Relaxed structures from a DFT study of an adatom of Au on free-standing monolayer GeS (puckered)

They can include metastable forms and reference structures, such as a clean host or a free molecule. Learned potentials proposed many of the starting structures, and made any amorphous part.

A slab (AuGe50S50, charge -1), relaxed in r2SCAN+rVV10:
101
Lattice="17.6653 0 0 0 23.0312 0 0 0 19" pbc="T T F"
Ge 0.001 13.79 7.295
Ge 3.532 13.79 7.275
Ge 7.066 13.805 7.252
Ge 10.602 13.805 7.254
Ge 14.136 13.79 7.277
Ge 3.514 18.438 7.345
Ge 7.072 18.38 7.266
Ge 10.597 18.38 7.268
Ge 14.154 18.437 7.349
Ge 7.077 9.101 7.409
Ge 10.59 9.102 7.41
Ge 0.001 9.192 7.42
Ge 3.582 9.175 7.403
Ge 14.085 9.176 7.405
Ge 0.001 18.452 7.398
Ge 7.069 22.949 7.435
Ge 10.601 22.95 7.439
S 8.835 16.731 7.505
S 1.766 12.178 7.601
S 5.304 12.19 7.577
S 8.834 12.199 7.566
S 12.363 12.19 7.579
S 15.902 12.178 7.603
S 1.756 16.809 7.612
S 5.27 16.797 7.551
S 12.399 16.796 7.554
S 15.912 16.808 7.614
S 5.334 21.297 7.626
S 12.336 21.298 7.632
Ge 3.565 22.998 7.603
Ge 14.103 23 7.609
Ge 7.014 4.516 7.653
Ge 10.654 4.517 7.653
S 8.835 21.337 7.654
Ge 0.001 0.103 7.814
Ge 0 4.491 7.771
Ge 3.452 4.492 7.789
Ge 14.215 4.493 7.792
S 5.302 7.541 7.815
S 8.834 7.509 7.807
S 12.365 7.541 7.816
S 1.796 7.619 7.782
S 15.871 7.619 7.783
S 8.834 2.954 7.909
S 1.727 21.443 7.856
S 15.94 21.444 7.86
S 5.253 2.929 8.046
S 12.415 2.93 8.05
S 1.716 2.965 8.367
S 15.95 2.965 8.37
S 7.063 14.505 9.542
S 10.604 14.504 9.544
S 0.002 14.488 9.589
S 3.536 14.489 9.565
S 14.132 14.489 9.568
S 7.081 18.969 9.571
S 10.587 18.968 9.574
S 0.001 9.963 9.691
S 3.558 9.974 9.669
S 7.079 9.955 9.655
S 10.588 9.956 9.656
S 14.11 9.975 9.671
S 0.002 19.022 9.717
S 3.55 19.046 9.66
S 14.118 19.045 9.664
S 7.11 0.505 9.77
S 10.558 0.506 9.775
Ge 5.3 16.109 9.849
Ge 8.833 16.12 9.815
S 3.68 0.323 9.899
S 13.988 0.326 9.906
S 7.066 5.294 9.924
S 10.601 5.295 9.925
S 0.001 5.629 9.912
Ge 1.781 11.575 9.924
Ge 5.328 11.581 9.9
Ge 8.833 11.573 9.888
Ge 12.339 11.581 9.902
Ge 15.887 11.575 9.925
Ge 1.772 16.095 9.894
Ge 12.368 16.108 9.853
Ge 15.896 16.094 9.896
Ge 8.834 20.556 9.934
Ge 12.328 20.649 9.932
Ge 5.34 20.651 9.927
S 3.531 5.405 10.007
S 14.136 5.407 10.01
Ge 8.833 6.903 10.142
Ge 1.836 7.142 10.132
Ge 15.832 7.144 10.132
Ge 1.782 20.623 10.094
Ge 15.887 20.622 10.097
S 0.002 0.557 10.215
Ge 8.833 2.106 10.154
Ge 5.341 6.959 10.161
Ge 12.325 6.96 10.162
Ge 5.292 1.988 10.277
Ge 12.376 1.99 10.281
Ge 1.738 2.147 10.689
Ge 15.932 2.147 10.691
Au 0.005 3.612 11.748

A slab (AuGe50S50, charge -1), relaxed in r2SCAN+rVV10:
101
Lattice="17.6653 0 0 0 23.0312 0 0 0 19" pbc="T T F"
Ge 0 13.782 7.296
Ge 3.532 13.782 7.282
Ge 7.065 13.798 7.263
Ge 10.599 13.798 7.261
Ge 14.133 13.782 7.279
Ge 3.513 18.436 7.345
Ge 7.07 18.377 7.267
Ge 10.593 18.377 7.264
Ge 14.152 18.437 7.341
Ge 7.077 9.1 7.441
Ge 10.587 9.1 7.439
Ge 0 9.191 7.436
Ge 3.585 9.176 7.426
Ge 14.08 9.176 7.423
Ge 0 18.451 7.39
Ge 10.597 22.954 7.449
S 8.832 16.727 7.503
S 12.396 16.795 7.549
Ge 7.066 22.954 7.452
S 1.765 12.172 7.612
S 5.304 12.184 7.595
S 8.832 12.193 7.585
S 12.361 12.184 7.592
S 15.9 12.172 7.611
S 1.755 16.807 7.608
S 5.268 16.794 7.552
S 15.91 16.808 7.606
S 5.332 21.3 7.635
S 12.332 21.302 7.63
Ge 3.564 23 7.613
Ge 14.101 23.003 7.609
Ge 7.013 4.52 7.685
Ge 10.651 4.52 7.682
S 8.831 21.341 7.662
Ge 0.001 0.105 7.817
Ge 0.001 4.49 7.774
Ge 3.455 4.497 7.81
Ge 14.212 4.495 7.806
S 5.303 7.541 7.846
S 8.832 7.508 7.842
S 12.361 7.54 7.842
S 1.797 7.62 7.803
S 15.868 7.62 7.8
S 8.832 2.957 7.938
S 1.728 21.445 7.856
S 15.939 21.446 7.852
S 5.252 2.932 8.072
S 12.413 2.932 8.067
S 1.718 2.966 8.375
S 15.95 2.966 8.376
S 7.062 14.507 9.55
S 10.604 14.507 9.548
S -0.001 14.49 9.587
S 3.533 14.491 9.569
S 14.131 14.491 9.566
S 7.078 18.966 9.571
S 10.586 18.967 9.569
S -0.001 9.963 9.706
S 3.556 9.976 9.691
S 7.077 9.959 9.685
S 10.588 9.958 9.683
S 14.109 9.976 9.688
S 0 19.022 9.709
S 3.548 19.044 9.66
S 14.117 19.046 9.655
S 7.106 0.501 9.791
S 10.558 0.501 9.788
Ge 8.833 16.124 9.815
Ge 12.367 16.112 9.849
S 3.676 0.318 9.911
S 13.991 0.321 9.907
S 0 5.633 9.915
Ge 1.778 11.577 9.937
Ge 5.325 11.585 9.92
Ge 8.833 11.577 9.91
Ge 12.34 11.585 9.918
Ge 15.886 11.577 9.935
Ge 1.769 16.097 9.892
Ge 5.297 16.111 9.851
Ge 15.895 16.098 9.89
Ge 5.338 20.647 9.933
Ge 8.832 20.551 9.938
Ge 12.327 20.649 9.929
S 7.064 5.293 9.958
S 10.601 5.292 9.956
S 3.528 5.405 10.031
S 14.137 5.405 10.027
Ge 15.83 7.142 10.148
Ge 1.779 20.621 10.093
Ge 15.886 20.623 10.089
S 0.002 0.554 10.218
Ge 8.833 2.098 10.178
Ge 8.833 6.9 10.177
Ge 5.339 6.958 10.191
Ge 12.327 6.958 10.188
Ge 1.834 7.143 10.152
Ge 5.287 1.982 10.299
Ge 12.379 1.982 10.295
Ge 1.734 2.146 10.694
Ge 15.936 2.148 10.697
Au 0.004 3.623 11.739

A slab (AuGe50S50, charge -1), relaxed in r2SCAN+rVV10:
101
Lattice="17.6653 0 0 0 23.0312 0 0 0 19" pbc="T T F"
Ge 14.21 4.478 7.12
Ge 17.589 4.477 7.119
Ge 3.533 22.972 7.128
Ge 7.066 22.972 7.125
Ge 10.599 22.972 7.126
Ge 14.156 23.004 7.103
Ge 17.642 23.005 7.109
Ge 3.477 4.521 7.161
Ge 10.655 4.522 7.16
Ge 7.066 4.562 7.153
Ge 3.516 9.166 7.219
Ge 7.067 9.154 7.215
Ge 10.617 9.166 7.22
Ge 14.142 9.163 7.219
Ge 17.656 9.163 7.219
Ge 3.529 13.78 7.225
Ge 7.067 13.774 7.219
Ge 10.605 13.78 7.225
Ge 14.138 13.794 7.239
Ge 17.661 13.794 7.239
Ge 7.067 18.349 7.157
Ge 0 18.426 7.248
Ge 3.536 18.37 7.167
Ge 10.598 18.371 7.167
Ge 14.135 18.427 7.248
S 1.741 2.894 7.448
S 12.391 2.896 7.446
S 5.296 2.954 7.432
S 8.837 2.954 7.432
S 1.773 21.364 7.403
S 5.307 21.362 7.427
S 8.825 21.363 7.426
S 12.36 21.364 7.4
S 15.899 21.394 7.404
S 15.899 2.935 7.484
S 1.759 7.569 7.513
S 5.289 7.556 7.499
S 8.844 7.556 7.5
S 12.374 7.568 7.514
S 15.899 7.563 7.506
S 1.759 12.182 7.532
S 5.298 12.17 7.521
S 8.836 12.17 7.522
S 12.375 12.182 7.532
S 15.9 12.186 7.54
S 5.3 16.746 7.474
S 8.835 16.747 7.474
S 1.76 16.781 7.499
S 12.374 16.782 7.499
S 15.9 16.811 7.537
S 0.09 0.463 9.44
S 14.04 0.465 9.433
S 3.548 0.635 9.428
S 7.066 0.642 9.419
S 10.584 0.635 9.425
S 3.543 19.087 9.445
S 7.067 19.065 9.443
S 10.591 19.089 9.444
S 3.514 5.212 9.464
S 7.066 5.229 9.461
S 10.619 5.212 9.464
S 14.137 5.21 9.464
S 17.662 5.211 9.464
S 3.532 9.864 9.52
S 7.067 9.852 9.514
S 10.602 9.864 9.521
S 14.136 9.867 9.528
S 17.663 9.867 9.527
S 0.002 14.504 9.533
S 3.533 14.488 9.516
S 7.067 14.481 9.511
S 10.601 14.488 9.516
S 14.132 14.504 9.533
S 0.025 19.115 9.536
S 14.109 19.117 9.535
Ge 1.72 2.194 9.738
Ge 5.297 2.243 9.725
Ge 8.836 2.243 9.725
Ge 12.411 2.195 9.736
Ge 1.786 20.748 9.735
Ge 5.307 20.683 9.729
Ge 8.826 20.684 9.728
Ge 12.348 20.75 9.733
Ge 1.73 6.803 9.804
Ge 5.278 6.812 9.783
Ge 8.855 6.812 9.784
Ge 12.403 6.803 9.805
Ge 15.899 6.786 9.805
Ge 1.762 11.467 9.828
Ge 5.301 11.463 9.816
Ge 8.833 11.462 9.816
Ge 12.372 11.467 9.828
Ge 15.9 11.469 9.836
Ge 1.773 16.115 9.801
Ge 5.302 16.098 9.783
Ge 8.832 16.099 9.783
Ge 12.361 16.115 9.801
Ge 15.9 16.115 9.828
Ge 15.9 20.77 9.784
Ge 15.896 1.585 10.513
Au 15.884 22.569 11.897

A slab (AuGe50S50, charge -1), relaxed in HSE06:
101
Lattice="17.7165 0 0 0 23.2662 0 0 0 19" pbc="T T F"
Ge 0 13.889 7.199
Ge 3.539 13.89 7.182
Ge 7.084 13.906 7.162
Ge 10.633 13.906 7.162
Ge 14.178 13.89 7.182
Ge 7.09 18.541 7.165
Ge 10.627 18.541 7.165
Ge 3.523 18.606 7.248
Ge 14.194 18.606 7.248
Ge 0 18.625 7.301
Ge 0 9.244 7.421
Ge 3.588 9.225 7.408
Ge 7.099 9.158 7.411
Ge 10.618 9.158 7.411
Ge 14.129 9.225 7.408
S 8.858 16.889 7.385
S 5.28 16.958 7.437
S 12.437 16.958 7.437
Ge 7.091 23.155 7.417
Ge 10.626 23.155 7.417
S 1.769 12.281 7.531
S 5.316 12.295 7.509
S 8.859 12.308 7.499
S 12.401 12.295 7.509
S 15.948 12.281 7.531
S 1.758 16.978 7.5
S 15.959 16.978 7.499
S 5.348 21.505 7.572
S 8.859 21.535 7.596
S 12.369 21.505 7.572
Ge 3.587 23.221 7.609
Ge 14.13 23.221 7.609
Ge 7.029 4.533 7.745
Ge 10.688 4.533 7.745
Ge 0 0.102 7.836
S 8.859 7.576 7.847
S 1.797 7.677 7.822
S 15.92 7.677 7.821
S 1.728 21.674 7.817
S 15.989 21.674 7.817
Ge 0.001 4.527 7.917
Ge 3.459 4.505 7.896
Ge 14.258 4.505 7.896
S 5.321 7.608 7.852
S 12.396 7.608 7.852
S 8.858 2.978 8.003
S 5.265 2.95 8.163
S 12.452 2.95 8.161
S 1.717 2.993 8.506
S 16 2.993 8.505
S 7.081 14.654 9.434
S 10.636 14.654 9.434
S 0 14.637 9.476
S 3.543 14.638 9.456
S 14.174 14.638 9.455
S 7.099 19.121 9.47
S 10.618 19.12 9.47
S 3.565 10.098 9.644
S 7.099 10.085 9.627
S 10.619 10.085 9.627
S 14.152 10.099 9.644
S 0 19.191 9.62
S 3.559 19.211 9.563
S 14.158 19.211 9.563
S 0 10.088 9.664
Ge 5.312 16.261 9.731
Ge 8.859 16.274 9.692
Ge 12.405 16.261 9.731
S 7.136 0.434 9.765
S 10.581 0.434 9.765
Ge 5.341 11.713 9.838
Ge 8.858 11.707 9.827
Ge 12.376 11.713 9.838
Ge 1.775 16.246 9.776
Ge 15.942 16.246 9.775
S 3.701 0.25 9.911
S 14.016 0.252 9.91
Ge 1.784 11.706 9.86
Ge 15.933 11.706 9.86
Ge 8.859 20.699 9.855
Ge 5.359 20.809 9.854
Ge 12.358 20.808 9.854
S 7.088 5.373 9.995
S 10.629 5.373 9.995
S 0 5.708 10.034
Ge 1.787 20.782 10.027
Ge 15.929 20.782 10.027
S 3.547 5.505 10.08
S 14.17 5.505 10.079
Ge 8.859 2.021 10.203
Ge 5.368 7.05 10.202
Ge 8.859 6.983 10.187
Ge 12.349 7.05 10.202
Ge 1.846 7.236 10.178
Ge 15.871 7.236 10.178
S 0 0.495 10.255
Ge 5.317 1.889 10.344
Ge 12.4 1.891 10.343
Ge 1.718 2.073 10.781
Ge 15.998 2.073 10.78
Au 0 3.596 11.838

A slab (AuGe50S50, charge -1), relaxed in HSE06:
101
Lattice="17.7165 0 0 0 23.2662 0 0 0 19" pbc="T T F"
Ge 14.233 4.468 6.826
Ge 17.655 4.468 6.825
Ge 3.476 4.49 6.894
Ge 7.086 4.545 6.887
Ge 10.696 4.49 6.894
Ge 3.531 9.217 6.874
Ge 7.086 9.199 6.872
Ge 10.641 9.217 6.874
Ge 14.179 9.219 6.866
Ge 17.71 9.219 6.866
Ge 3.539 13.908 6.878
Ge 7.086 13.904 6.874
Ge 10.634 13.908 6.878
Ge 14.176 13.918 6.885
Ge 17.713 13.918 6.885
Ge 7.086 18.534 6.871
Ge 0.001 18.615 6.939
Ge 3.547 18.558 6.882
Ge 10.626 18.558 6.882
Ge 14.172 18.615 6.939
Ge 3.549 23.191 6.905
Ge 7.086 23.182 6.902
Ge 10.623 23.191 6.906
Ge 14.195 23.237 6.951
Ge 17.693 23.237 6.951
S 1.736 2.869 7.22
S 5.31 2.942 7.197
S 8.862 2.942 7.197
S 12.437 2.869 7.221
S 15.944 2.944 7.169
S 1.767 7.628 7.182
S 5.305 7.606 7.178
S 8.868 7.606 7.179
S 12.405 7.628 7.183
S 15.944 7.625 7.17
S 1.765 12.306 7.174
S 5.312 12.298 7.168
S 8.861 12.298 7.169
S 12.408 12.306 7.174
S 15.944 12.311 7.179
S 5.313 16.926 7.159
S 8.859 16.926 7.159
S 1.76 16.97 7.189
S 12.412 16.97 7.189
S 15.944 16.999 7.213
S 1.782 21.591 7.175
S 5.323 21.573 7.193
S 8.849 21.573 7.193
S 12.391 21.591 7.175
S 15.944 21.594 7.192
S 14.179 5.275 9.148
S 17.71 5.275 9.147
S 3.56 0.618 9.205
S 7.086 0.629 9.193
S 10.612 0.618 9.205
S 3.52 5.265 9.168
S 7.086 5.281 9.17
S 10.653 5.265 9.169
S 3.542 9.966 9.159
S 7.086 9.954 9.152
S 10.631 9.966 9.159
S 14.176 9.969 9.159
S 17.713 9.969 9.159
S 3.539 14.625 9.166
S 7.086 14.618 9.163
S 10.633 14.625 9.166
S 14.175 14.639 9.174
S 17.714 14.639 9.174
S 3.554 19.249 9.165
S 7.086 19.226 9.165
S 10.618 19.249 9.166
S 0.009 19.311 9.226
S 14.163 19.311 9.226
S 0.072 0.427 9.284
S 14.1 0.427 9.284
Ge 1.72 2.166 9.517
Ge 5.312 2.234 9.491
Ge 8.861 2.234 9.491
Ge 12.453 2.166 9.517
Ge 1.731 6.864 9.476
Ge 5.29 6.867 9.465
Ge 8.882 6.867 9.465
Ge 12.441 6.864 9.476
Ge 15.944 6.852 9.472
Ge 1.766 11.567 9.462
Ge 5.315 11.563 9.455
Ge 8.857 11.563 9.455
Ge 12.407 11.567 9.462
Ge 15.944 11.569 9.467
Ge 1.774 16.244 9.472
Ge 5.315 16.231 9.452
Ge 8.857 16.231 9.452
Ge 12.399 16.244 9.472
Ge 15.944 16.249 9.488
Ge 5.323 20.841 9.476
Ge 8.849 20.841 9.476
Ge 1.796 20.911 9.48
Ge 12.376 20.911 9.48
Ge 15.944 20.955 9.512
Ge 15.944 1.75 10.2
Au 15.944 0.315 12.175

A slab (AuGe50S50, charge -2, net moment 1 μB), relaxed in r2SCAN+rVV10:
101
Lattice="17.6653 0 0 0 23.0312 0 0 0 19" pbc="T T F"
Ge 0 13.781 7.287
Ge 3.53 13.779 7.269
Ge 7.063 13.796 7.253
Ge 10.603 13.796 7.253
Ge 14.136 13.779 7.269
Ge 3.515 18.424 7.334
Ge 7.069 18.37 7.264
Ge 10.598 18.37 7.264
Ge 14.152 18.423 7.334
Ge 7.072 9.114 7.414
Ge 10.594 9.114 7.414
Ge 0 9.196 7.412
Ge 3.577 9.182 7.399
Ge 14.089 9.182 7.399
Ge 0 18.444 7.388
Ge 7.068 22.949 7.427
Ge 10.599 22.949 7.427
S 8.833 16.733 7.514
Ge 7.014 4.533 7.648
Ge 10.651 4.533 7.648
S 1.765 12.178 7.608
S 5.302 12.188 7.588
S 8.833 12.2 7.579
S 12.364 12.188 7.588
S 15.902 12.178 7.608
S 1.755 16.808 7.613
S 5.27 16.791 7.556
S 12.396 16.79 7.556
S 15.912 16.808 7.613
S 5.334 21.301 7.625
S 12.333 21.302 7.625
Ge 3.569 23.003 7.588
Ge 14.098 23.003 7.588
Ge 0 4.496 7.748
S 8.833 21.342 7.655
Ge 0.001 0.115 7.8
Ge 3.45 4.505 7.777
Ge 14.216 4.505 7.776
S 8.833 7.529 7.814
S 1.794 7.629 7.785
S 5.3 7.553 7.819
S 12.366 7.553 7.819
S 15.872 7.63 7.785
S 1.728 21.457 7.847
S 15.938 21.457 7.847
S 8.833 2.971 7.909
S 5.255 2.945 8.036
S 12.411 2.945 8.035
S 1.717 2.974 8.347
S 15.949 2.973 8.346
S 0 14.484 9.594
S 3.533 14.49 9.571
S 7.062 14.503 9.553
S 10.604 14.502 9.553
S 14.134 14.49 9.572
S 7.079 18.972 9.575
S 10.587 18.972 9.575
S 0 9.962 9.697
S 3.553 9.979 9.678
S 7.076 9.96 9.671
S 10.59 9.96 9.671
S 14.113 9.979 9.678
S 0 19.03 9.712
S 3.547 19.052 9.653
S 14.12 19.052 9.653
S 7.108 0.517 9.766
S 10.559 0.517 9.766
Ge 8.833 16.11 9.834
S 3.674 0.352 9.884
S 13.992 0.354 9.884
S 7.065 5.31 9.924
S 10.601 5.309 9.924
S 0 5.628 9.904
Ge 1.775 11.572 9.946
Ge 5.321 11.58 9.924
Ge 8.833 11.572 9.913
Ge 12.345 11.58 9.924
Ge 15.891 11.571 9.946
Ge 1.767 16.086 9.907
Ge 5.297 16.1 9.866
Ge 12.369 16.1 9.866
Ge 15.899 16.086 9.907
Ge 5.339 20.646 9.929
Ge 8.833 20.553 9.941
Ge 12.327 20.645 9.929
S 3.528 5.412 10.004
S 14.138 5.412 10.003
Ge 1.829 7.142 10.145
Ge 15.837 7.142 10.145
Ge 1.78 20.626 10.089
Ge 15.887 20.626 10.089
S 0 0.57 10.207
Ge 8.833 2.111 10.153
Ge 8.833 6.915 10.153
Ge 5.335 6.968 10.17
Ge 12.331 6.968 10.17
Ge 5.293 2.002 10.269
Ge 12.373 2.004 10.269
Ge 1.731 2.163 10.68
Ge 15.935 2.162 10.679
Au 0.001 3.634 11.747

A slab (AuGe50S50, charge -2, net moment 1 μB), relaxed in r2SCAN+rVV10:
101
Lattice="17.6653 0 0 0 23.0312 0 0 0 19" pbc="T T F"
Ge 3.485 4.506 7.112
Ge 7.067 4.545 7.095
Ge 10.65 4.506 7.113
Ge 14.208 4.464 7.085
Ge 17.592 4.464 7.085
Ge 7.067 9.151 7.143
Ge 3.542 18.349 7.149
Ge 7.067 18.328 7.129
Ge 10.592 18.349 7.149
Ge 3.542 22.947 7.105
Ge 7.067 22.946 7.098
Ge 10.593 22.948 7.106
Ge 14.154 22.986 7.121
Ge 17.645 22.985 7.121
Ge 3.525 9.166 7.156
Ge 10.61 9.166 7.156
Ge 14.139 9.162 7.164
Ge 17.66 9.162 7.164
Ge 0 13.784 7.201
Ge 3.535 13.772 7.178
Ge 7.067 13.766 7.163
Ge 10.6 13.772 7.178
Ge 14.134 13.784 7.201
Ge 0.004 18.403 7.234
Ge 14.13 18.403 7.234
S 1.745 2.887 7.422
S 5.299 2.942 7.395
S 8.836 2.942 7.396
S 12.389 2.887 7.423
S 5.293 7.557 7.44
S 8.842 7.557 7.44
S 5.31 21.345 7.416
S 8.825 21.345 7.417
S 1.776 21.352 7.406
S 12.358 21.353 7.406
S 15.9 21.378 7.431
S 15.9 2.926 7.47
S 1.764 7.57 7.458
S 12.37 7.57 7.459
S 15.9 7.562 7.456
S 1.763 12.177 7.49
S 5.3 12.168 7.475
S 8.835 12.168 7.475
S 12.372 12.177 7.49
S 15.9 12.182 7.502
S 5.301 16.734 7.458
S 8.833 16.734 7.457
S 1.762 16.768 7.49
S 12.372 16.767 7.49
S 15.9 16.798 7.529
S 0.1 0.466 9.446
S 14.035 0.466 9.447
S 3.557 0.633 9.407
S 7.067 0.636 9.399
S 10.577 0.633 9.408
S 0.001 5.219 9.419
S 3.522 5.22 9.415
S 7.067 5.233 9.406
S 10.613 5.219 9.416
S 14.134 5.219 9.419
S 7.067 19.047 9.434
S 3.549 19.068 9.439
S 10.585 19.068 9.439
S 7.067 9.847 9.457
S 0.002 9.86 9.478
S 3.537 9.858 9.469
S 10.597 9.858 9.469
S 14.133 9.86 9.478
S 0.004 14.481 9.509
S 3.539 14.465 9.489
S 7.067 14.462 9.481
S 10.596 14.465 9.489
S 14.13 14.481 9.509
S 0.026 19.1 9.53
S 14.108 19.1 9.53
Ge 1.738 2.193 9.721
Ge 5.305 2.238 9.702
Ge 8.829 2.238 9.703
Ge 12.396 2.193 9.722
Ge 5.287 6.816 9.735
Ge 8.848 6.816 9.736
Ge 1.798 20.719 9.741
Ge 5.314 20.659 9.732
Ge 8.821 20.659 9.733
Ge 12.336 20.718 9.741
Ge 1.742 6.809 9.755
Ge 12.393 6.809 9.755
Ge 15.9 6.793 9.756
Ge 1.771 11.455 9.792
Ge 5.307 11.451 9.783
Ge 8.828 11.451 9.783
Ge 12.364 11.455 9.792
Ge 15.9 11.455 9.8
Ge 1.782 16.081 9.798
Ge 5.307 16.068 9.781
Ge 8.828 16.068 9.78
Ge 12.353 16.081 9.797
Ge 15.9 16.082 9.823
Ge 15.899 20.738 9.799
Ge 15.9 1.596 10.499
Au 15.899 22.598 11.915

A slab (AuGe50S50, charge +1), relaxed in HSE06:
101
Lattice="17.7165 0 0 0 23.2662 0 0 0 19" pbc="T T F"
Ge 0 18.37 7.58
Ge 3.589 4.616 7.749
Ge 14.127 4.616 7.75
Ge 0 9.213 7.679
Ge 3.556 9.218 7.69
Ge 7.097 9.225 7.701
Ge 10.619 9.225 7.701
Ge 14.16 9.218 7.69
Ge 0 13.841 7.674
Ge 3.562 13.86 7.699
Ge 7.091 13.893 7.732
Ge 10.625 13.893 7.732
Ge 14.154 13.86 7.698
Ge 0 4.648 7.768
Ge 7.105 4.568 7.769
Ge 10.611 4.568 7.769
Ge 3.536 18.545 7.813
Ge 14.18 18.545 7.813
Ge 0 23.223 7.848
Ge 3.551 -0.002 7.9
Ge 14.166 -0.002 7.9
Ge 7.083 18.635 7.881
Ge 10.634 18.635 7.88
Ge 7.09 23.232 7.875
Ge 10.627 23.232 7.875
S 1.778 7.609 8.008
S 5.328 7.616 8.018
S 8.858 7.613 8.023
S 12.389 7.616 8.018
S 15.939 7.609 8.008
S 1.784 12.254 7.984
S 5.336 12.267 8.017
S 8.858 12.292 8.035
S 12.38 12.267 8.016
S 15.932 12.254 7.984
S 1.813 16.861 8.005
S 15.903 16.861 8.004
S 8.858 2.95 8.125
S 1.788 3.033 8.087
S 5.325 2.974 8.109
S 12.391 2.974 8.11
S 15.929 3.032 8.087
S 5.319 17 8.144
S 12.398 17 8.144
S 8.858 17.035 8.162
S 1.763 21.626 8.195
S 5.291 21.636 8.201
S 8.858 21.619 8.194
S 12.426 21.636 8.201
S 15.954 21.627 8.196
S 0 19.048 9.9
S 3.555 5.343 10.039
S 14.161 5.343 10.039
S 0 9.935 9.972
S 3.547 9.937 9.986
S 7.092 9.941 10.002
S 10.624 9.941 10.002
S 14.169 9.938 9.986
S 0 14.537 9.985
S 3.549 14.553 10.013
S 7.089 14.602 10.044
S 10.627 14.602 10.044
S 14.167 14.553 10.013
S 0 0.959 10.113
S 0 5.344 10.054
S 7.092 5.324 10.05
S 10.625 5.324 10.05
S 7.085 0.684 10.166
S 10.632 0.684 10.167
S 3.538 0.753 10.173
S 14.179 0.753 10.173
S 3.511 19.257 10.173
S 7.064 19.329 10.194
S 10.653 19.329 10.194
S 14.206 19.257 10.173
Ge 8.858 6.94 10.334
Ge 1.784 6.963 10.321
Ge 5.335 6.952 10.329
Ge 12.381 6.952 10.329
Ge 15.932 6.963 10.321
Ge 1.773 11.539 10.288
Ge 5.32 11.54 10.314
Ge 8.858 11.545 10.33
Ge 12.397 11.54 10.314
Ge 15.943 11.539 10.288
Ge 1.768 16.129 10.317
Ge 15.949 16.129 10.317
Ge 1.66 20.652 10.342
Ge 16.056 20.654 10.345
Ge 5.35 2.337 10.428
Ge 8.858 2.303 10.441
Ge 12.366 2.337 10.428
Ge 1.882 2.495 10.404
Ge 15.834 2.495 10.405
Ge 5.301 16.158 10.412
Ge 8.858 16.197 10.422
Ge 12.415 16.158 10.411
Ge 5.293 20.932 10.492
Ge 8.858 20.934 10.498
Ge 12.424 20.931 10.492
Au 0.005 22.211 11.42

A slab (AuGe50S50, net moment 1 μB), relaxed in HSE06:
101
Lattice="17.7165 0 0 0 23.2662 0 0 0 19" pbc="T T F"
Ge 7.098 9.202 7.544
Ge 10.618 9.202 7.544
Ge 3.584 9.254 7.537
Ge 14.133 9.254 7.538
Ge 0 13.887 7.48
Ge 3.547 13.89 7.477
Ge 7.091 13.899 7.471
Ge 10.625 13.899 7.471
Ge 14.169 13.89 7.477
Ge 0 18.542 7.522
Ge 3.542 18.544 7.512
Ge 7.089 18.539 7.499
Ge 10.628 18.539 7.499
Ge 14.175 18.544 7.512
Ge 0 9.276 7.556
Ge 0 23.176 7.636
Ge 7.086 23.188 7.604
Ge 10.631 23.188 7.604
Ge 0 4.55 7.707
Ge 3.513 4.567 7.744
Ge 7.066 4.556 7.683
Ge 10.651 4.556 7.683
Ge 14.203 4.567 7.745
Ge 3.555 23.187 7.657
Ge 14.161 23.187 7.657
S 1.773 12.279 7.79
S 5.322 12.288 7.783
S 8.858 12.29 7.78
S 12.395 12.288 7.782
S 15.943 12.279 7.79
S 1.772 16.928 7.794
S 5.312 16.93 7.783
S 8.858 16.92 7.773
S 12.404 16.931 7.783
S 15.945 16.928 7.793
S 5.321 7.619 7.901
S 8.858 7.595 7.902
S 12.395 7.618 7.902
S 1.79 7.678 7.883
S 15.926 7.678 7.883
S 1.772 21.57 7.892
S 5.33 21.554 7.852
S 8.858 21.581 7.869
S 12.387 21.555 7.852
S 15.944 21.57 7.892
S 5.282 2.966 8.038
S 8.858 2.965 7.981
S 12.434 2.966 8.038
S 1.739 2.981 8.149
S 15.978 2.981 8.149
S 0 10.008 9.836
S 3.559 10.012 9.817
S 7.094 9.995 9.813
S 10.623 9.996 9.813
S 14.157 10.012 9.817
S 0 14.599 9.774
S 3.546 14.602 9.771
S 7.088 14.61 9.766
S 10.628 14.61 9.766
S 14.17 14.602 9.77
S 0 19.202 9.83
S 3.551 19.216 9.819
S 7.092 19.207 9.804
S 10.624 19.206 9.804
S 14.165 19.216 9.819
S 7.094 0.588 9.92
S 10.622 0.588 9.92
S 0 5.592 9.942
S 0 0.517 9.977
S 3.592 0.493 9.977
S 14.124 0.494 9.977
S 7.087 5.322 9.958
S 10.629 5.322 9.959
S 3.54 5.397 9.996
S 14.177 5.397 9.996
Ge 1.784 11.622 10.098
Ge 5.337 11.618 10.09
Ge 8.858 11.609 10.086
Ge 12.38 11.618 10.09
Ge 15.933 11.622 10.098
Ge 1.774 16.206 10.084
Ge 5.317 16.213 10.076
Ge 8.858 16.219 10.069
Ge 12.399 16.213 10.076
Ge 15.943 16.206 10.083
Ge 5.325 20.823 10.138
Ge 8.858 20.805 10.147
Ge 12.391 20.823 10.138
Ge 8.858 6.933 10.216
Ge 5.349 6.969 10.221
Ge 12.368 6.969 10.222
Ge 1.861 7.127 10.207
Ge 15.855 7.127 10.207
Ge 1.774 20.802 10.17
Ge 15.942 20.802 10.17
Ge 5.302 2.146 10.304
Ge 12.414 2.146 10.304
Ge 8.858 2.192 10.255
Ge 1.722 2.111 10.4
Ge 15.995 2.112 10.4
Au 0.001 3.661 11.529
